Relaxed structures: Fr4CuBr3

In Fr4CuBr3, a fraction x of the Fr atoms was replaced by Cs. Every composition used one cell of 8 atoms with 4 of these sites, and the atoms and the lattice relaxed.

Fr4CuBr3 (Cmmm), relaxed in PBEsol (VASP):
{"group": "Cmmm", "cell": {"a": 10.363, "b": 14.614, "c": 5.163}, "sites": [["Br", "2d", 0, 0, 0.5], ["Br", "4e", 0.25, 0.25, 0], ["Cu", "2c", 0, 0.5, 0.5], ["Fr", "4g", 0.249, 0.5, 0], ["Fr", "4j", 0, 0.2515, 0.5]]}

Fr4CuBr3 (Cmmm), relaxed in MS1 (VASP):
{"group": "Cmmm", "cell": {"a": 10.639, "b": 15.023, "c": 5.308}, "sites": [["Br", "2d", 0, 0, 0.5], ["Br", "4e", 0.25, 0.25, 0], ["Cu", "2c", 0, 0.5, 0.5], ["Fr", "4g", 0.2488, 0, 0], ["Fr", "4j", 0, 0.2501, 0.5]]}

Fr3CsCuBr3 (Amm2), relaxed in PBEsol (VASP):
{"group": "Amm2", "cell": {"a": 5.15, "b": 14.535, "c": 10.344}, "sites": [["Br", "2b", 0.5, 0, 0.0035], ["Br", "4d", 0, 0.2477, 0.2497], ["Cs", "2a", 0, 0, 0.2482], ["Cu", "2b", 0.5, 0, 0.4997], ["Fr", "2a", 0, 0, 0.7495], ["Fr", "4e", 0.5, 0.2482, 0.4998]]}

Fr3CsCuBr3 (Amm2), relaxed in r2SCAN (VASP):
{"group": "Amm2", "cell": {"a": 5.251, "b": 14.837, "c": 10.557}, "sites": [["Br", "2b", 0.5, 0, 0.0036], ["Br", "4d", 0, 0.2478, 0.2501], ["Cs", "2a", 0, 0, 0.2458], ["Cu", "2b", 0.5, 0, 0.4983], ["Fr", "2a", 0, 0, 0.7517], ["Fr", "4e", 0.5, 0.2493, 0.5002]]}

Fr3CsCuBr3 (Amm2), relaxed in HSE06 (VASP):
{"group": "Amm2", "cell": {"a": 5.306, "b": 14.987, "c": 10.649}, "sites": [["Br", "2b", 0.5, 0, 0.0035], ["Br", "4d", 0, 0.2479, 0.2501], ["Cs", "2a", 0, 0, 0.2429], ["Cu", "2b", 0.5, 0, 0.4986], ["Fr", "2a", 0, 0, 0.7544], ["Fr", "4e", 0.5, 0.2494, 0.0002]]}

Fr2Cs2CuBr3 (Cmmm), relaxed in PBEsol (VASP):
{"group": "Cmmm", "cell": {"a": 10.261, "b": 14.562, "c": 5.108}, "sites": [["Br", "2d", 0, 0, 0.5], ["Br", "4e", 0.25, 0.25, 0], ["Cs", "4j", 0, 0.2498, 0.5], ["Cu", "2c", 0, 0.5, 0.5], ["Fr", "4g", 0.2476, 0.5, 0]]}

Fr2Cs2CuBr3 (Cmmm), relaxed in MS1 (VASP):
{"group": "Cmmm", "cell": {"a": 10.545, "b": 14.991, "c": 5.27}, "sites": [["Br", "2d", 0, 0, 0.5], ["Br", "4e", 0.25, 0.25, 0], ["Cs", "4j", 0, 0.2467, 0.5], ["Cu", "2c", 0, 0.5, 0.5], ["Fr", "4g", 0.2492, 0.5, 0]]}

Fr2Cs2CuBr3 (Cmmm), relaxed in HSE06 (VASP):
{"group": "Cmmm", "cell": {"a": 10.542, "b": 14.958, "c": 5.271}, "sites": [["Br", "2d", 0, 0, 0.5], ["Br", "4e", 0.25, 0.25, 0], ["Cs", "4j", 0, 0.2463, 0.5], ["Cu", "2c", 0, 0.5, 0.5], ["Fr", "4g", 0.2478, 0, 0]]}

FrCs3CuBr3 (Amm2), relaxed in PBEsol (VASP):
{"group": "Amm2", "cell": {"a": 5.095, "b": 14.484, "c": 10.237}, "sites": [["Br", "2b", 0.5, 0, 0.9969], ["Br", "4d", 0, 0.2479, 0.7497], ["Cs", "2a", 0, 0, 0.7509], ["Cs", "4e", 0.5, 0.2497, 0.9998], ["Cu", "2b", 0.5, 0, 0.501], ["Fr", "2a", 0, 0, 0.2521]]}

FrCs3CuBr3 (Amm2), relaxed in HSE06 (VASP):
{"group": "Amm2", "cell": {"a": 5.247, "b": 14.894, "c": 10.518}, "sites": [["Br", "2b", 0.5, 0, 0.9973], ["Br", "4d", 0, 0.248, 0.7491], ["Cs", "2a", 0, 0, 0.7557], ["Cs", "4e", 0.5, 0.2469, 0.999], ["Cu", "2b", 0.5, 0, 0.5021], ["Fr", "2a", 0, 0, 0.2486]]}

Cs4CuBr3 (Cmmm), relaxed in PBEsol (VASP):
{"group": "Cmmm", "cell": {"a": 10.216, "b": 14.401, "c": 5.08}, "sites": [["Br", "2d", 0, 0, 0.5], ["Br", "4e", 0.25, 0.25, 0], ["Cs", "4g", 0.2489, 0, 0], ["Cs", "4j", 0, 0.2503, 0.5], ["Cu", "2c", 0, 0.5, 0.5]]}

Cs4CuBr3 (Cmmm), relaxed in MS1 (VASP):
{"group": "Cmmm", "cell": {"a": 10.528, "b": 14.853, "c": 5.247}, "sites": [["Br", "2d", 0, 0, 0.5], ["Br", "4e", 0.25, 0.25, 0], ["Cs", "4g", 0.2465, 0, 0], ["Cs", "4j", 0, 0.2488, 0.5], ["Cu", "2c", 0, 0.5, 0.5]]}

Cs4CuBr3 (Cmmm), relaxed in HSE06 (VASP):
{"group": "Cmmm", "cell": {"a": 10.498, "b": 14.804, "c": 5.222}, "sites": [["Br", "2d", 0, 0, 0.5], ["Br", "4e", 0.25, 0.25, 0], ["Cs", "4g", 0.2444, 0, 0], ["Cs", "4j", 0, 0.2478, 0.5], ["Cu", "2c", 0, 0.5, 0.5]]}
